Relaxed structures: Pbam Y4C5(010) on Pa-3 MgSe2(110)

5 cells of Y4C5(010) on 2 of MgSe2(110), with [100] along [001]; the film is strained by −0.5% and −1.9% in the plane and +0.7% along its normal. The learned potential PET-MAD placed the film on the substrate, for up to three pairs of terminations. DFT then relaxed up to 6 Å on each side of the interface, with the rest of the substrate held and the rest of the film rigid, and the same atoms of each slab alone.

The interface (50 C, 32 Mg, 64 Se and 40 Y atoms), relaxed in r2SCAN+rVV10:
186
Lattice="6.4411 0 0 0 18.2182 0 0 0 44.8" pbc="T T F"
Se 5.458 2.262 7.269
Se 5.458 11.371 7.269
Se 5.722 5.902 8.207
Se 5.722 15.011 8.207
Se 0.795 7.771 8.272
Se 0.795 16.88 8.272
Mg 3.246 2.304 8.613
Mg 3.246 11.413 8.613
Mg 3.304 6.923 8.69
Mg 3.304 16.032 8.69
Se 0.571 2.331 9.094
Se 0.571 11.44 9.094
Se 3.967 0.098 9.68
Se 3.967 9.207 9.68
Mg 6.397 4.597 10.478
Mg 0.112 9.101 10.523
Mg 6.397 13.706 10.478
Mg 0.112 18.209 10.523
Se 2.466 5.49 10.646
Se 2.466 14.599 10.646
Se 3.917 3.616 10.72
Se 3.917 12.725 10.72
Se 2.553 -0.001 11.619
Se 2.553 9.108 11.619
Se 5.768 6.844 11.884
Se 5.768 15.953 11.884
Se 5.755 1.307 12.877
Mg 3.22 2.277 12.877
Se 0.686 3.248 12.877
Mg 3.22 6.832 12.877
Se 5.755 10.416 12.877
Mg 3.22 11.386 12.877
Se 0.686 12.357 12.877
Mg 3.22 15.941 12.877
Se 0.686 6.832 13.848
Se 0.686 15.941 13.848
Se 3.907 4.554 14.184
Se 3.907 13.664 14.184
Mg 0 0 15.155
Se 2.534 0.97 15.155
Mg 0 4.554 15.155
Se 3.907 8.139 15.155
Mg 0 9.109 15.155
Se 2.534 10.079 15.155
Mg 0 13.664 15.155
Se 3.907 17.248 15.155
Se 2.534 4.554 16.125
Se 2.534 13.664 16.125
Se 5.755 2.277 16.462
Se 5.755 11.386 16.462
Mg 3.22 2.277 17.432
Se 5.755 5.862 17.432
Mg 3.22 6.832 17.432
Se 0.686 7.802 17.432
Mg 3.22 11.386 17.432
Se 5.755 14.97 17.432
Mg 3.22 15.941 17.432
Se 0.686 16.911 17.432
Se 0.686 2.277 18.402
Se 0.686 11.386 18.402
Se 3.907 0 18.739
Se 3.907 9.109 18.739
Se 3.932 3.578 19.706
Mg 0.023 4.554 19.706
Mg 0.017 9.07 19.702
Se 3.895 12.711 19.682
Mg 0.004 13.658 19.708
Mg 0.015 18.187 19.678
Se 2.562 5.524 19.775
Se 2.53 14.653 19.762
Se 2.557 9.08 20.715
Se 2.541 18.172 20.674
Se 5.659 15.919 20.949
Se 5.693 6.797 21.073
Se 5.815 1.285 21.934
Se 0.836 3.147 21.93
Se 5.667 10.395 21.916
Mg 3.248 11.505 21.945
Mg 3.343 2.213 21.969
Se 0.682 12.267 22.002
Mg 3.228 6.707 22.147
Mg 3.23 15.87 22.183
Se 0.588 15.823 22.881
Se 0.629 6.911 23.032
Se 3.741 4.289 23.63
Se 3.63 13.488 23.67
Mg 6.249 4.541 23.856
Mg 6.136 13.601 24.028
Se 3.486 17.829 24.032
Mg 5.996 17.915 24.008
Mg 5.909 9.088 24.166
Se 3.486 8.247 24.251
Se 0.565 10.9 25.723
Se 0.662 0.4 26.127
Se 0.859 4.152 26.111
Se 0.652 14.768 26.1
Y 3.221 5.694 26.174
Y 3.016 2.061 26.254
Y 2.836 13.043 26.495
Y 2.772 16.719 26.619
Y 2.741 9.374 26.768
C 4.146 3.91 27.412
C 4.034 0.316 27.546
C 3.991 11.161 27.54
C 4.029 14.815 27.519
C 4.267 7.513 27.552
Y 5.724 12.983 27.948
Y 5.712 16.675 27.937
Y 5.773 2.129 27.965
Y 5.804 5.696 28.039
Y 5.703 9.412 27.993
C 1.372 9.351 29.383
C 1.27 12.994 29.448
C 1.299 16.666 29.427
C 1.247 2.107 29.505
Y 3.28 3.9 29.546
C 1.265 5.723 29.532
Y 3.356 0.294 29.711
Y 3.367 7.498 29.688
Y 3.369 14.83 29.707
Y 3.371 11.203 29.758
C 4.897 2.133 30.304
C 4.902 5.666 30.326
C 4.94 9.359 30.296
C 4.955 13.015 30.277
C 4.934 16.669 30.277
C 1.82 9.345 30.627
C 1.801 13.007 30.649
C 1.796 16.66 30.642
C 1.793 2.094 30.693
C 1.82 5.719 30.715
Y 0.162 0.264 31.182
Y 0.154 3.908 31.197
Y 0.174 7.543 31.174
Y 0.184 11.175 31.167
Y 0.169 14.832 31.173
C 4.861 2.086 31.625
C 4.866 5.718 31.647
C 4.856 9.367 31.617
C 4.878 13.002 31.603
C 4.866 16.658 31.602
Y 2.562 2.075 32.973
Y 2.562 5.719 32.973
Y 2.562 9.362 32.973
Y 2.562 13.006 32.973
Y 2.562 16.649 32.973
C 0.987 0.258 33.498
C 0.987 3.901 33.498
C 0.987 7.545 33.498
C 0.987 11.189 33.498
C 0.987 14.832 33.498
Y 5.816 2.079 33.949
Y 5.816 5.723 33.949
Y 5.816 9.367 33.949
Y 5.816 13.01 33.949
Y 5.816 16.654 33.949
C 3.596 2.084 35.407
C 3.596 5.728 35.407
C 3.596 9.372 35.407
C 3.596 13.015 35.407
C 3.596 16.659 35.407
Y 1.614 0.261 35.902
Y 1.614 3.905 35.902
Y 1.614 7.548 35.902
Y 1.614 11.192 35.902
Y 1.614 14.836 35.902
C 6.399 2.081 36.252
C 6.399 5.724 36.252
C 6.399 9.368 36.252
C 6.399 13.012 36.252
C 6.399 16.655 36.252
C 3.25 2.082 36.685
C 3.25 5.726 36.685
C 3.25 9.369 36.685
C 3.25 13.013 36.685
C 3.25 16.656 36.685
Y 4.835 0.259 37.17
Y 4.835 3.903 37.17
Y 4.835 7.547 37.17
Y 4.835 11.19 37.17
Y 4.835 14.834 37.17
C 0.002 2.087 37.548
C 0.002 5.73 37.548
C 0.002 9.374 37.548
C 0.002 13.018 37.548
C 0.002 16.661 37.548

The strained slab of Pbam Y4C5(010) alone (50 C and 40 Y atoms), relaxed in r2SCAN+rVV10:
90
Lattice="6.4411 0 0 0 18.2182 0 0 0 24" pbc="T T F"
Y 2.615 2.049 6.761
Y 2.615 5.692 6.761
Y 2.615 9.336 6.761
Y 2.614 12.98 6.761
Y 2.615 16.623 6.761
C 4.063 0.227 7.243
C 4.063 3.87 7.243
C 4.062 7.514 7.243
C 4.062 11.158 7.243
C 4.062 14.801 7.243
Y 5.673 2.049 7.673
Y 5.673 5.692 7.673
Y 5.672 9.336 7.673
Y 5.672 12.979 7.673
Y 5.672 16.623 7.673
C 1.642 2.049 9.01
C 1.642 5.693 9.01
C 1.642 9.336 9.01
C 1.641 12.98 9.01
C 1.642 16.623 9.01
Y 3.409 0.227 9.572
Y 3.409 3.871 9.572
Y 3.409 7.514 9.572
Y 3.409 11.158 9.572
Y 3.409 14.802 9.572
C 5.066 2.049 9.968
C 5.066 5.693 9.968
C 5.066 9.337 9.968
C 5.066 12.98 9.967
C 5.066 16.624 9.968
C 1.768 2.049 10.344
C 1.768 5.692 10.344
C 1.768 9.336 10.344
C 1.768 12.98 10.344
C 1.768 16.623 10.344
Y 0.204 0.227 10.795
Y 0.204 3.871 10.795
Y 0.204 7.515 10.795
Y 0.204 11.158 10.795
Y 0.204 14.802 10.795
C 4.639 2.049 11.225
C 4.639 5.692 11.225
C 4.64 9.336 11.225
C 4.64 12.98 11.225
C 4.639 16.623 11.225
Y 2.446 2.047 12.642
Y 2.446 5.691 12.642
Y 2.446 9.335 12.642
Y 2.446 12.978 12.642
Y 2.446 16.622 12.642
C 0.871 0.23 13.167
C 0.871 3.874 13.167
C 0.871 7.517 13.167
C 0.871 11.161 13.167
C 0.871 14.805 13.167
Y 5.701 2.052 13.618
Y 5.701 5.695 13.618
Y 5.701 9.339 13.618
Y 5.701 12.982 13.618
Y 5.701 16.626 13.618
C 3.481 2.057 15.076
C 3.481 5.7 15.076
C 3.481 9.344 15.076
C 3.481 12.988 15.076
C 3.481 16.631 15.076
Y 1.499 0.234 15.571
Y 1.499 3.877 15.571
Y 1.499 7.521 15.571
Y 1.499 11.164 15.571
Y 1.499 14.808 15.571
C 6.284 2.053 15.921
C 6.284 5.697 15.921
C 6.284 9.34 15.921
C 6.284 12.984 15.921
C 6.284 16.628 15.921
C 3.134 2.054 16.354
C 3.134 5.698 16.354
C 3.134 9.341 16.354
C 3.134 12.985 16.354
C 3.134 16.629 16.354
Y 4.719 0.232 16.84
Y 4.719 3.875 16.84
Y 4.719 7.519 16.84
Y 4.719 11.162 16.84
Y 4.719 14.806 16.84
C 6.328 2.059 17.217
C 6.328 5.703 17.217
C 6.328 9.346 17.217
C 6.328 12.99 17.217
C 6.328 16.634 17.217

The interface (50 C, 32 Mg, 64 Se and 40 Y atoms), relaxed in r2SCAN+rVV10:
186
Lattice="6.4411 0 0 0 18.2182 0 0 0 43.2" pbc="T T F"
Se 5.458 2.262 6.795
Se 5.458 11.371 6.795
Se 5.722 5.902 7.733
Se 5.722 15.011 7.733
Se 0.795 7.771 7.798
Se 0.795 16.88 7.798
Mg 3.246 2.304 8.139
Mg 3.246 11.413 8.139
Mg 3.304 6.923 8.216
Mg 3.304 16.032 8.216
Se 0.571 2.331 8.62
Se 0.571 11.44 8.62
Se 3.967 0.098 9.206
Se 3.967 9.207 9.206
Mg 6.397 4.597 10.004
Mg 0.112 9.101 10.049
Mg 6.397 13.706 10.004
Mg 0.112 18.209 10.049
Se 3.917 3.616 10.246
Se 2.466 5.49 10.173
Se 3.917 12.725 10.246
Se 2.466 14.599 10.173
Se 2.553 -0.001 11.146
Se 2.553 9.108 11.146
Se 5.768 6.844 11.411
Se 5.768 15.953 11.411
Se 5.755 1.307 12.404
Mg 3.22 2.277 12.404
Se 0.686 3.248 12.404
Mg 3.22 6.832 12.404
Se 5.755 10.416 12.404
Mg 3.22 11.386 12.404
Se 0.686 12.357 12.404
Mg 3.22 15.941 12.404
Se 0.686 6.832 13.374
Se 0.686 15.941 13.374
Se 3.907 4.554 13.711
Se 3.907 13.664 13.711
Mg 0 0 14.681
Se 2.534 0.97 14.681
Mg 0 4.554 14.681
Se 3.907 8.139 14.681
Mg 0 9.109 14.681
Se 2.534 10.079 14.681
Mg 0 13.664 14.681
Se 3.907 17.248 14.681
Se 2.534 4.554 15.651
Se 2.534 13.664 15.651
Se 5.755 2.277 15.988
Se 5.755 11.386 15.988
Mg 3.22 2.277 16.958
Se 5.755 5.862 16.958
Mg 3.22 6.832 16.958
Se 0.686 7.802 16.958
Mg 3.22 11.386 16.958
Se 5.755 14.97 16.958
Mg 3.22 15.941 16.958
Se 0.686 16.911 16.958
Se 0.686 2.277 17.929
Se 0.686 11.386 17.929
Se 3.907 0 18.265
Se 3.907 9.109 18.265
Se 3.928 3.587 19.133
Mg 6.424 4.564 19.197
Se 2.512 5.488 19.193
Se 3.97 12.698 19.173
Mg 0.016 18.213 19.235
Mg 0.021 9.101 19.274
Mg 0.063 13.658 19.292
Se 2.601 14.638 19.29
Se 2.566 9.102 20.227
Se 2.568 18.159 20.236
Se 5.803 6.812 20.494
Se 5.799 15.959 20.579
Mg 3.265 2.318 21.356
Se 0.729 3.189 21.369
Mg 3.238 6.71 21.429
Mg 3.361 11.425 21.434
Se 5.759 1.285 21.55
Se 5.889 10.426 21.637
Se 0.822 12.368 21.625
Mg 3.349 15.818 21.644
Se 0.779 16.059 22.494
Se 0.584 6.713 22.575
Se 3.855 4.482 22.717
Se 3.923 13.495 22.905
Se 4.21 8.087 23.569
Mg 6.224 4.077 23.679
Mg 6.273 13.952 23.713
Se 2.719 9.969 23.776
Se 3.737 17.479 23.764
Mg 0.136 9.175 23.918
Mg 6.416 18.189 23.868
Se 1.481 2.178 24.591
Y 3.252 4.753 25.383
Se 1.366 6.906 25.479
Y 3.843 12.159 25.471
Se 1.728 14.055 25.506
Y 3.726 1.228 25.84
C 5.384 3.399 25.772
C 5.778 10.322 25.771
C 5.43 14.102 25.868
C 5.865 17.786 25.954
Y 3.693 15.95 26.144
Y 3.565 8.547 26.314
C 4.516 6.179 26.761
C 5.189 3.106 27.01
C 5.323 10.503 26.971
C 2.586 10.806 27.123
C 5.107 14.005 27.118
C 5.266 17.73 27.11
C 2.423 17.905 27.14
C 2.442 3.482 27.239
C 5.289 7.082 27.214
Y 0.395 1.419 27.568
Y 0.461 15.907 27.568
Y 0.361 5.131 27.653
Y 0.402 8.712 27.73
Y 0.515 12.398 27.651
C 2.099 10.623 28.29
C 2.047 3.142 28.395
C 2.063 6.933 28.393
C 2.137 14.165 28.412
C 2.047 17.99 28.365
C 2.692 15.32 28.585
C 2.616 8.059 28.726
Y 4.414 3.117 29.408
Y 4.382 10.393 29.372
Y 4.329 17.578 29.365
Y 4.499 14.041 29.481
Y 4.447 6.796 29.552
C 5.919 1.315 29.966
C 5.976 4.945 29.962
C 5.941 8.623 30.037
C 6.034 12.235 29.992
C 5.976 15.871 30.006
Y 1.057 3.1 30.592
Y 1.083 6.798 30.609
Y 1.101 10.416 30.568
Y 1.119 14.098 30.601
Y 1.039 17.722 30.553
C 3.36 3.121 31.932
C 3.36 6.764 31.932
C 3.36 10.408 31.932
C 3.36 14.052 31.932
C 3.36 17.695 31.932
Y 5.244 1.299 32.378
Y 5.244 4.943 32.378
Y 5.244 8.587 32.378
Y 5.244 12.23 32.378
Y 5.244 15.874 32.378
C 0.4 3.119 32.856
C 0.4 6.763 32.856
C 0.4 10.406 32.856
C 0.4 14.05 32.856
C 0.4 17.694 32.856
C 3.67 3.122 33.231
C 3.67 6.766 33.231
C 3.67 10.409 33.231
C 3.67 14.053 33.231
C 3.67 17.696 33.231
Y 2.027 1.301 33.586
Y 2.027 4.945 33.586
Y 2.027 8.588 33.586
Y 2.027 12.232 33.586
Y 2.027 15.876 33.586
C 0.208 3.126 34.181
C 0.208 6.77 34.181
C 0.208 10.414 34.181
C 0.208 14.057 34.181
C 0.208 17.701 34.181
Y 4.3 3.122 35.503
Y 4.3 6.766 35.503
Y 4.3 10.409 35.503
Y 4.3 14.053 35.503
Y 4.3 17.697 35.503
C 2.656 1.303 35.908
C 2.656 4.947 35.908
C 2.656 8.59 35.908
C 2.656 12.234 35.908
C 2.656 15.878 35.908
Y 1.191 3.126 36.413
Y 1.191 6.769 36.413
Y 1.191 10.413 36.413
Y 1.191 14.056 36.413
Y 1.191 17.7 36.413

The strained slab of Pbam Y4C5(010) alone (50 C and 40 Y atoms), relaxed in r2SCAN+rVV10:
90
Lattice="6.4411 0 0 0 18.2182 0 0 0 24" pbc="T T F"
C 4.886 3.089 6.732
C 4.886 6.732 6.732
C 4.886 10.376 6.732
C 4.886 14.019 6.732
C 4.886 17.662 6.732
Y 3.339 1.273 7.054
Y 3.339 4.917 7.052
Y 3.339 8.56 7.054
Y 3.339 12.204 7.053
Y 3.339 15.848 7.053
C 1.821 3.098 7.716
C 1.821 6.741 7.716
C 1.821 10.385 7.716
C 1.821 14.029 7.716
C 1.821 17.672 7.716
C 4.998 3.103 8.024
C 4.998 6.747 8.024
C 4.998 10.39 8.024
C 4.998 14.034 8.023
C 4.998 17.678 8.024
Y 0.132 1.279 8.467
Y 0.132 4.923 8.467
Y 0.132 8.567 8.467
Y 0.132 12.21 8.467
Y 0.132 15.854 8.467
C 2.172 3.101 8.98
C 2.172 6.744 8.98
C 2.172 10.388 8.98
C 2.172 14.032 8.98
C 2.172 17.675 8.98
Y 4.34 3.103 10.367
Y 4.34 6.747 10.367
Y 4.34 10.39 10.367
Y 4.34 14.034 10.367
Y 4.34 17.678 10.367
C 5.967 1.28 10.793
C 5.967 4.924 10.793
C 5.967 8.568 10.793
C 5.967 12.211 10.793
C 5.966 15.855 10.793
Y 1.09 3.102 11.367
Y 1.09 6.746 11.367
Y 1.09 10.389 11.367
Y 1.09 14.033 11.367
Y 1.09 17.677 11.367
C 3.374 3.103 12.738
C 3.374 6.747 12.738
C 3.374 10.39 12.738
C 3.374 14.034 12.738
C 3.374 17.677 12.738
Y 5.258 1.282 13.185
Y 5.258 4.925 13.185
Y 5.258 8.569 13.185
Y 5.258 12.213 13.185
Y 5.258 15.856 13.185
C 0.415 3.101 13.663
C 0.415 6.745 13.663
C 0.415 10.389 13.663
C 0.415 14.032 13.663
C 0.415 17.676 13.663
C 3.684 3.104 14.038
C 3.684 6.748 14.038
C 3.684 10.391 14.038
C 3.684 14.035 14.038
C 3.684 17.679 14.038
Y 2.042 1.283 14.393
Y 2.042 4.927 14.393
Y 2.042 8.571 14.393
Y 2.042 12.214 14.393
Y 2.042 15.858 14.393
C 0.222 3.108 14.988
C 0.222 6.752 14.988
C 0.222 10.396 14.988
C 0.222 14.039 14.988
C 0.222 17.683 14.988
Y 4.315 3.104 16.31
Y 4.315 6.748 16.31
Y 4.315 10.392 16.31
Y 4.315 14.035 16.31
Y 4.315 17.679 16.31
C 2.671 1.285 16.715
C 2.671 4.929 16.715
C 2.671 8.572 16.715
C 2.671 12.216 16.715
C 2.671 15.86 16.715
Y 1.206 3.108 17.22
Y 1.206 6.752 17.22
Y 1.206 10.395 17.22
Y 1.206 14.039 17.22
Y 1.206 17.682 17.22
